Relaxed structures from a DFT study of SiCl4 adsorbed on Ge(100)-(2×1), with one OH and one H on each dimer, and every OH on the same side of the row

They can include metastable forms and reference structures, such as a clean host or a free molecule. Learned potentials proposed many of the starting structures, and made any amorphous part.

A slab (Cl4Ge56H24O4Si), relaxed in r2SCAN+rVV10 with the first 32 atoms held:
89
Lattice="11.3135 0 0 0 11.3135 0 0 0 32" pbc="T T F"
H 3.679 0.85 5.012
H 9.329 0.845 5
H 4.81 1.982 5.005
H 10.466 1.981 5.005
H 0.845 3.673 5
H 6.507 3.678 5.011
H 1.98 4.81 5.005
H 7.639 4.811 5.005
H 3.673 6.502 5
H 9.335 6.507 5.012
H 4.809 7.638 5.005
H 10.467 7.639 5.005
H 0.85 9.335 5.012
H 6.502 9.33 5
H 1.982 10.467 5.005
H 7.637 10.466 5.005
Ge 2.828 0 5.94
Ge 8.485 0 5.94
Ge 0 2.828 5.94
Ge 5.657 2.828 5.94
Ge 2.828 5.657 5.94
Ge 8.485 5.657 5.94
Ge 0 8.485 5.94
Ge 5.657 8.485 5.94
Ge 1.414 1.414 7.354
Ge 7.071 1.414 7.354
Ge 4.243 4.243 7.354
Ge 9.899 4.243 7.354
Ge 1.414 7.071 7.354
Ge 7.071 7.071 7.354
Ge 4.243 9.899 7.354
Ge 9.899 9.899 7.354
Ge 11.296 0.022 8.763
Ge 2.803 2.85 8.761
Ge 8.518 2.815 8.755
Ge 0.007 5.633 8.761
Ge 5.637 5.682 8.762
Ge 2.854 8.477 8.76
Ge 8.462 8.5 8.763
Ge 5.67 11.281 8.757
Ge 4.226 1.394 10.083
Ge 7.1 4.264 10.084
Ge 9.887 7.062 10.104
Ge 1.429 9.915 10.099
Ge 9.905 1.423 10.25
Ge 1.402 4.24 10.249
Ge 4.245 7.084 10.249
Ge 7.055 9.881 10.25
Ge 5.714 2.781 11.383
Ge 0.041 8.451 11.427
Ge 2.814 0.023 11.512
Ge 8.457 5.686 11.522
Ge 11.305 2.842 11.732
Ge 2.813 5.676 11.677
Ge 5.637 8.489 11.745
Ge 8.486 11.298 11.665
Ge 4.341 4.144 12.841
Ge 9.99 9.81 12.9
Ge 7.011 1.452 12.985
Ge 9.825 4.337 13.042
Ge 1.347 7.139 13.036
Ge 1.45 1.363 13.093
Ge 7.125 7.05 13.13
Ge 4.14 9.971 13.052
Ge 3.44 2.335 14.183
Ge 6.219 4.995 14.158
Ge 5.161 0.507 14.279
Ge 8.006 3.263 14.277
Ge 10.806 6.181 14.315
Ge 9.092 8.017 14.279
Ge 2.28 9.006 14.313
Ge 0.473 10.748 14.258
H 5.532 0.205 15.738
H 8.289 2.911 15.738
O 3.337 3.283 15.751
H 11.191 5.82 15.755
H 2.614 8.644 15.76
O 8.958 8.873 15.85
H 4.45 4.497 15.918
O 5.296 5.052 15.902
O 11.2 11.17 15.892
H 10.507 10.544 16.154
Cl 5.554 8.215 16.406
H 2.951 2.841 16.515
H 8.543 8.293 16.507
Cl 7.727 6.018 16.624
Si 5.463 6.265 17.113
Cl 3.333 6.258 17.393
Cl 5.892 5.856 19.073

A slab (Cl4Ge56H24O4Si), relaxed in r2SCAN+rVV10 with the first 32 atoms held:
89
Lattice="11.3135 0 0 0 11.3135 0 0 0 32" pbc="T T F"
H 3.679 0.85 5.012
H 9.329 0.845 5
H 4.81 1.982 5.005
H 10.466 1.981 5.005
H 0.845 3.673 5
H 6.507 3.678 5.011
H 1.98 4.81 5.005
H 7.639 4.811 5.005
H 3.673 6.502 5
H 9.335 6.507 5.012
H 4.809 7.638 5.005
H 10.467 7.639 5.005
H 0.85 9.335 5.012
H 6.502 9.33 5
H 1.982 10.467 5.005
H 7.637 10.466 5.005
Ge 2.828 0 5.94
Ge 8.485 0 5.94
Ge 0 2.828 5.94
Ge 5.657 2.828 5.94
Ge 2.828 5.657 5.94
Ge 8.485 5.657 5.94
Ge 0 8.485 5.94
Ge 5.657 8.485 5.94
Ge 1.414 1.414 7.354
Ge 7.071 1.414 7.354
Ge 4.243 4.243 7.354
Ge 9.899 4.243 7.354
Ge 1.414 7.071 7.354
Ge 7.071 7.071 7.354
Ge 4.243 9.899 7.354
Ge 9.899 9.899 7.354
Ge 11.297 0.022 8.763
Ge 2.804 2.849 8.759
Ge 8.518 2.813 8.758
Ge 0.013 5.631 8.757
Ge 5.638 5.681 8.763
Ge 2.854 8.478 8.764
Ge 8.461 8.501 8.76
Ge 5.67 11.281 8.757
Ge 4.225 1.394 10.084
Ge 7.098 4.262 10.087
Ge 9.894 7.062 10.09
Ge 1.431 9.921 10.106
Ge 1.404 4.239 10.248
Ge 7.051 9.877 10.249
Ge 9.91 1.421 10.253
Ge 4.25 7.083 10.252
Ge 5.701 2.785 11.388
Ge 0.033 8.456 11.424
Ge 2.818 0.028 11.523
Ge 8.476 5.684 11.505
Ge 0.004 2.837 11.735
Ge 2.815 5.674 11.677
Ge 8.481 11.294 11.659
Ge 5.642 8.484 11.754
Ge 4.327 4.14 12.862
Ge 9.979 9.808 12.905
Ge 7.006 1.448 12.971
Ge 9.83 4.328 13.029
Ge 1.344 7.142 13.022
Ge 1.467 1.374 13.113
Ge 7.143 7.028 13.109
Ge 4.143 9.97 13.06
Ge 6.21 5.001 14.139
Ge 3.46 2.338 14.237
Ge 7.999 3.264 14.25
Ge 5.173 0.501 14.286
Ge 10.811 6.174 14.302
Ge 9.09 8.008 14.284
Ge 2.26 9.014 14.301
Ge 0.462 10.76 14.253
H 5.564 0.187 15.737
H 8.294 2.884 15.702
H 11.205 5.813 15.741
O 3.407 3.241 15.826
H 2.555 8.656 15.76
O 5.508 5.197 15.897
Cl 5.377 7.955 15.939
O 8.935 8.859 15.857
O 11.2 11.17 15.895
H 4.731 4.616 16.068
H 10.501 10.551 16.155
H 3.117 2.717 16.581
H 8.559 8.318 16.566
Cl 7.997 5.76 16.843
Si 6.025 6.423 17.216
Cl 4.695 5.436 18.461
Cl 6.683 7.785 18.715

A slab (Cl4Ge56H24O4Si), relaxed in r2SCAN+rVV10 with the first 32 atoms held:
89
Lattice="11.3135 0 0 0 11.3135 0 0 0 32" pbc="T T F"
H 3.679 0.85 5.012
H 9.329 0.845 5
H 4.81 1.982 5.005
H 10.466 1.981 5.005
H 0.845 3.673 5
H 6.507 3.678 5.011
H 1.98 4.81 5.005
H 7.639 4.811 5.005
H 3.673 6.502 5
H 9.335 6.507 5.012
H 4.809 7.638 5.005
H 10.467 7.639 5.005
H 0.85 9.335 5.012
H 6.502 9.33 5
H 1.982 10.467 5.005
H 7.637 10.466 5.005
Ge 2.828 0 5.94
Ge 8.485 0 5.94
Ge 0 2.828 5.94
Ge 5.657 2.828 5.94
Ge 2.828 5.657 5.94
Ge 8.485 5.657 5.94
Ge 0 8.485 5.94
Ge 5.657 8.485 5.94
Ge 1.414 1.414 7.354
Ge 7.071 1.414 7.354
Ge 4.243 4.243 7.354
Ge 9.899 4.243 7.354
Ge 1.414 7.071 7.354
Ge 7.071 7.071 7.354
Ge 4.243 9.899 7.354
Ge 9.899 9.899 7.354
Ge 11.29 0.019 8.761
Ge 8.493 2.804 8.76
Ge 2.81 2.852 8.762
Ge 0.032 5.643 8.759
Ge 5.633 5.675 8.763
Ge 2.843 8.453 8.757
Ge 8.466 8.508 8.761
Ge 5.683 11.305 8.76
Ge 4.262 1.438 10.097
Ge 7.052 4.229 10.099
Ge 9.918 7.086 10.087
Ge 1.404 9.882 10.085
Ge 9.886 1.408 10.245
Ge 7.074 9.908 10.246
Ge 1.428 4.255 10.253
Ge 4.228 7.056 10.254
Ge 8.524 5.626 11.409
Ge 2.869 11.275 11.402
Ge 5.629 2.861 11.528
Ge 11.303 8.501 11.5
Ge 8.476 0.005 11.726
Ge 11.31 2.833 11.668
Ge 5.65 8.485 11.672
Ge 2.831 5.652 11.756
Ge 1.508 1.323 12.873
Ge 7.169 6.991 12.887
Ge 6.985 1.489 13.032
Ge 9.845 4.31 12.999
Ge 1.329 7.147 13.039
Ge 4.184 9.964 13.002
Ge 9.947 9.843 13.077
Ge 4.294 4.19 13.154
Ge 6.296 5.178 14.247
Ge 8.972 7.918 14.245
Ge 0.591 10.824 14.206
Ge 5.134 0.501 14.288
Ge 3.299 2.218 14.262
Ge 7.997 3.336 14.269
Ge 10.776 6.171 14.282
Ge 2.324 9.01 14.272
H 5.488 0.113 15.732
H 8.368 3.004 15.725
H 11.106 5.789 15.732
H 2.686 8.695 15.732
O 0.398 0.301 15.829
O 2.604 2.453 15.904
O 6.266 5.992 15.868
O 8.393 8.302 15.895
H 1.866 1.835 16.033
H 7.692 7.67 16.122
Cl 2.855 5.566 16.317
H 0.048 11.022 16.502
H 6.192 5.349 16.584
Cl 5.104 3.357 17.483
Si 3.53 4.574 17.944
Cl 2.062 3.539 18.856
Cl 4.246 5.961 19.242

A slab (Cl4Ge56H24O4Si), relaxed in r2SCAN+rVV10 with the first 32 atoms held:
89
Lattice="11.3135 0 0 0 11.3135 0 0 0 32" pbc="T T F"
H 3.679 0.85 5.012
H 9.329 0.845 5
H 4.81 1.982 5.005
H 10.466 1.981 5.005
H 0.845 3.673 5
H 6.507 3.678 5.011
H 1.98 4.81 5.005
H 7.639 4.811 5.005
H 3.673 6.502 5
H 9.335 6.507 5.012
H 4.809 7.638 5.005
H 10.467 7.639 5.005
H 0.85 9.335 5.012
H 6.502 9.33 5
H 1.982 10.467 5.005
H 7.637 10.466 5.005
Ge 2.828 0 5.94
Ge 8.485 0 5.94
Ge 0 2.828 5.94
Ge 5.657 2.828 5.94
Ge 2.828 5.657 5.94
Ge 8.485 5.657 5.94
Ge 0 8.485 5.94
Ge 5.657 8.485 5.94
Ge 1.414 1.414 7.354
Ge 7.071 1.414 7.354
Ge 4.243 4.243 7.354
Ge 9.899 4.243 7.354
Ge 1.414 7.071 7.354
Ge 7.071 7.071 7.354
Ge 4.243 9.899 7.354
Ge 9.899 9.899 7.354
Ge 11.293 0.024 8.758
Ge 2.804 2.848 8.758
Ge 8.509 2.814 8.761
Ge 0.013 5.634 8.761
Ge 5.64 5.679 8.76
Ge 2.855 8.469 8.76
Ge 8.463 8.502 8.762
Ge 5.673 11.287 8.759
Ge 4.233 1.406 10.086
Ge 7.084 4.258 10.095
Ge 9.89 7.062 10.099
Ge 1.426 9.914 10.087
Ge 9.902 1.417 10.248
Ge 1.405 4.237 10.248
Ge 4.253 7.076 10.249
Ge 7.062 9.887 10.25
Ge 5.676 2.808 11.422
Ge 0.025 8.472 11.426
Ge 2.825 0.01 11.486
Ge 8.479 5.666 11.504
Ge 11.309 2.826 11.721
Ge 2.83 5.657 11.679
Ge 5.659 8.48 11.733
Ge 8.48 11.308 11.682
Ge 4.33 4.161 12.933
Ge 9.985 9.819 12.941
Ge 6.998 1.476 12.987
Ge 9.822 4.302 13.036
Ge 1.357 7.143 12.987
Ge 4.163 9.971 13.026
Ge 1.476 1.352 13.056
Ge 7.138 7.008 13.088
Ge 3.407 2.323 14.234
Ge 0.512 10.756 14.25
Ge 5.152 0.513 14.27
Ge 7.956 3.313 14.274
Ge 6.165 5.082 14.259
Ge 10.83 6.164 14.252
Ge 9.091 7.972 14.253
Ge 2.305 8.991 14.278
H 5.53 0.169 15.719
H 8.285 2.878 15.706
H 11.251 5.839 15.69
H 2.661 8.607 15.723
O 3.154 3.049 15.87
O 5.63 5.505 15.921
O 8.899 8.692 15.899
O 0 11.23 15.907
H 4.919 4.91 16.196
H 10.63 10.623 16.22
H 2.674 2.467 16.468
H 8.648 8.034 16.557
Cl 10.924 3.097 17.204
Cl 8.552 5.399 17.439
Si 10.195 4.606 18.336
Cl 0.284 6.042 18.585
Cl 9.651 3.883 20.144

A slab (Cl4Ge56H24O4Si), relaxed in r2SCAN+rVV10 with the first 32 atoms held:
89
Lattice="11.3135 0 0 0 11.3135 0 0 0 32" pbc="T T F"
H 3.679 0.85 5.012
H 9.329 0.845 5
H 4.81 1.982 5.005
H 10.466 1.981 5.005
H 0.845 3.673 5
H 6.507 3.678 5.011
H 1.98 4.81 5.005
H 7.639 4.811 5.005
H 3.673 6.502 5
H 9.335 6.507 5.012
H 4.809 7.638 5.005
H 10.467 7.639 5.005
H 0.85 9.335 5.012
H 6.502 9.33 5
H 1.982 10.467 5.005
H 7.637 10.466 5.005
Ge 2.828 0 5.94
Ge 8.485 0 5.94
Ge 0 2.828 5.94
Ge 5.657 2.828 5.94
Ge 2.828 5.657 5.94
Ge 8.485 5.657 5.94
Ge 0 8.485 5.94
Ge 5.657 8.485 5.94
Ge 1.414 1.414 7.354
Ge 7.071 1.414 7.354
Ge 4.243 4.243 7.354
Ge 9.899 4.243 7.354
Ge 1.414 7.071 7.354
Ge 7.071 7.071 7.354
Ge 4.243 9.899 7.354
Ge 9.899 9.899 7.354
Ge 11.291 0.017 8.761
Ge 8.498 2.807 8.759
Ge 2.808 2.854 8.759
Ge 0.023 5.644 8.762
Ge 5.63 5.678 8.761
Ge 2.844 8.459 8.758
Ge 8.469 8.506 8.762
Ge 5.685 11.296 8.758
Ge 4.256 1.426 10.083
Ge 7.061 4.241 10.092
Ge 9.914 7.087 10.1
Ge 1.406 9.884 10.09
Ge 9.889 1.409 10.245
Ge 1.419 4.251 10.251
Ge 4.23 7.064 10.253
Ge 7.077 9.901 10.25
Ge 8.5 5.647 11.432
Ge 2.858 11.29 11.413
Ge 5.649 2.838 11.485
Ge 0.008 8.489 11.505
Ge 11.304 2.833 11.678
Ge 2.816 5.664 11.735
Ge 5.65 8.485 11.686
Ge 8.486 11.312 11.723
Ge 1.493 1.322 12.91
Ge 6.992 1.485 13.021
Ge 9.831 4.317 12.994
Ge 7.153 7.003 12.954
Ge 4.172 9.965 12.994
Ge 4.296 4.178 13.058
Ge 1.335 7.137 13.068
Ge 9.97 9.842 13.061
Ge 3.342 2.237 14.211
Ge 6.246 5.119 14.216
Ge 0.597 10.806 14.242
Ge 5.144 0.492 14.278
Ge 7.995 3.329 14.27
Ge 10.77 6.158 14.291
Ge 9.003 7.941 14.258
Ge 2.343 8.996 14.29
H 5.483 0.131 15.73
H 8.344 3.009 15.729
H 11.035 5.74 15.735
H 2.764 8.683 15.728
O 0.385 0.274 15.858
O 2.759 2.675 15.88
O 8.548 8.48 15.906
H 2.03 2.096 16.149
H 2.532 4.285 16.145
O 2.372 5.251 16.323
Cl 5.902 5.801 16.275
H 7.961 7.843 16.332
H 11.301 11.003 16.513
Si 1.89 5.587 17.814
Cl 1.059 7.446 17.817
Cl 0.483 4.242 18.427
Cl 3.408 5.569 19.16

A slab (Cl4Ge56H24O4Si), relaxed in r2SCAN+rVV10 with the first 32 atoms held:
89
Lattice="11.3135 0 0 0 11.3135 0 0 0 32" pbc="T T F"
H 3.679 0.85 5.012
H 9.329 0.845 5
H 4.81 1.982 5.005
H 10.466 1.981 5.005
H 0.845 3.673 5
H 6.507 3.678 5.011
H 1.98 4.81 5.005
H 7.639 4.811 5.005
H 3.673 6.502 5
H 9.335 6.507 5.012
H 4.809 7.638 5.005
H 10.467 7.639 5.005
H 0.85 9.335 5.012
H 6.502 9.33 5
H 1.982 10.467 5.005
H 7.637 10.466 5.005
Ge 2.828 0 5.94
Ge 8.485 0 5.94
Ge 0 2.828 5.94
Ge 5.657 2.828 5.94
Ge 2.828 5.657 5.94
Ge 8.485 5.657 5.94
Ge 0 8.485 5.94
Ge 5.657 8.485 5.94
Ge 1.414 1.414 7.354
Ge 7.071 1.414 7.354
Ge 4.243 4.243 7.354
Ge 9.899 4.243 7.354
Ge 1.414 7.071 7.354
Ge 7.071 7.071 7.354
Ge 4.243 9.899 7.354
Ge 9.899 9.899 7.354
Ge 11.291 0.017 8.762
Ge 8.499 2.807 8.759
Ge 2.808 2.854 8.759
Ge 0.024 5.643 8.762
Ge 5.63 5.679 8.76
Ge 2.844 8.46 8.758
Ge 8.469 8.507 8.762
Ge 5.684 11.296 8.759
Ge 4.254 1.426 10.084
Ge 7.061 4.242 10.089
Ge 9.915 7.087 10.099
Ge 1.406 9.886 10.093
Ge 9.889 1.408 10.246
Ge 7.077 9.902 10.25
Ge 1.419 4.25 10.25
Ge 4.23 7.066 10.252
Ge 8.499 5.648 11.43
Ge 2.855 11.294 11.419
Ge 5.652 2.837 11.481
Ge 0.009 8.487 11.504
Ge 11.305 2.832 11.68
Ge 2.816 5.665 11.733
Ge 5.65 8.488 11.686
Ge 8.486 11.311 11.723
Ge 1.491 1.324 12.923
Ge 6.992 1.484 13.021
Ge 4.3 4.18 13.049
Ge 9.829 4.317 12.989
Ge 7.154 7.004 12.953
Ge 4.172 9.968 12.996
Ge 1.336 7.135 13.069
Ge 9.971 9.839 13.059
Ge 3.345 2.249 14.213
Ge 6.247 5.12 14.213
Ge 0.594 10.801 14.247
Ge 5.142 0.496 14.28
Ge 7.996 3.33 14.267
Ge 10.768 6.155 14.289
Ge 9.003 7.939 14.258
Ge 2.345 8.994 14.29
H 5.484 0.135 15.732
H 8.345 3.011 15.726
H 11.032 5.724 15.73
H 2.77 8.681 15.727
O 0.367 0.251 15.867
O 2.78 2.726 15.878
O 8.546 8.48 15.905
H 2.553 4.344 16.133
H 2.063 2.148 16.178
O 2.386 5.309 16.308
Cl 5.9 5.802 16.271
H 7.955 7.844 16.329
H 11.27 10.973 16.508
Si 1.897 5.655 17.794
Cl 1.002 7.485 17.771
Cl 0.539 4.274 18.436
Cl 3.417 5.718 19.136
